Relaxed structures from a DFT study of the aqueous cleavage of the Si-O bond of Si(CH3)(OH)2-OSiH3 (a cluster model of a low-k organosilicate) by OH⁻; 3 further explicit waters

They can include metastable forms and fragments. Learned potentials proposed many of the starting structures.

The reactants' complex (1 C, 15 H, 7 O and 2 Si atoms, charge -1, singlet), relaxed in B3LYP-D4 in a continuum of water:
25
pbc="F F F"
C -1.607 -2.198 0.793
Si -0.331 -0.864 0.628
O -0.856 0.476 -0.081
O 0.257 -0.584 2.158
O 0.939 -1.496 -0.259
Si 2.104 -1.05 -1.32
O -1.52 0.391 -2.643
O 2.186 1.409 2.013
O 0.821 2.483 -0.087
O -3.041 1.654 0.833
H -2 -2.482 -0.196
H -1.188 -3.101 1.267
H -2.454 -1.852 1.407
H -2.22 1.185 0.493
H 0.959 0.108 2.208
H 2.719 -2.279 -1.881
H 1.54 -0.243 -2.433
H 3.159 -0.25 -0.646
H -1.258 0.408 -1.674
H 1.789 1.86 1.223
H 3.002 1.004 1.682
H 0.158 1.719 -0.13
H 1.294 2.459 -0.932
H -0.692 0.219 -3.113
H -3.761 1.024 0.689

The products' complex (1 C, 15 H, 7 O and 2 Si atoms, charge -1, singlet), relaxed in B3LYP-D4 in a continuum of water:
25
pbc="F F F"
C -2.707 -2.603 -0.243
Si -1.662 -1.099 -0.004
O -2.509 0.185 -0.607
O -0.236 -1.278 -0.799
O 1.827 0.111 -0.034
Si 3.3 -0.551 -0.004
O -1.39 -0.893 1.613
O 0.592 0.884 2.141
O -1.332 2.629 -0.462
O 1.203 2.275 -1.356
H -2.91 -2.771 -1.313
H -2.205 -3.498 0.155
H -3.675 -2.494 0.273
H -2.088 1.082 -0.55
H 0.574 -0.746 -0.503
H 3.298 -1.963 -0.498
H 3.881 -0.587 1.374
H 4.279 0.193 -0.855
H -0.705 -0.222 1.875
H 0.294 1.793 1.985
H -0.398 2.525 -0.788
H 1.124 0.636 1.321
H -1.244 2.911 0.461
H 1.489 1.429 -0.885
H 1.2 2.053 -2.299

An intermediate (1 C, 15 H, 7 O and 2 Si atoms, charge -1, singlet), relaxed in B3LYP-D4 in a continuum of water:
25
pbc="F F F"
C -2.547 0.391 -1.005
Si -0.732 0.158 -0.553
O -0.134 1.541 -1.537
O 0.206 -0.905 -1.515
O -1.094 -1.229 0.533
Si -1.59 -1.368 2.068
O 2.92 -0.737 -0.795
O 2.2 -0.17 1.853
O 2.546 2.012 -1.492
O -0.058 0.956 0.808
H -3.024 -0.578 -1.221
H -2.71 1.064 -1.861
H -3.082 0.82 -0.14
H -0.418 1.49 -2.46
H 0.062 -1.821 -1.233
H -2.572 -0.315 2.458
H -0.468 -1.306 3.048
H -2.257 -2.687 2.255
H 2.001 -0.835 -1.133
H 1.944 -0.922 2.408
H 2.788 -0.625 0.173
H 2.864 1.114 -1.262
H 1.562 1.886 -1.53
H 0.248 1.849 0.591
H 1.343 0.217 1.539
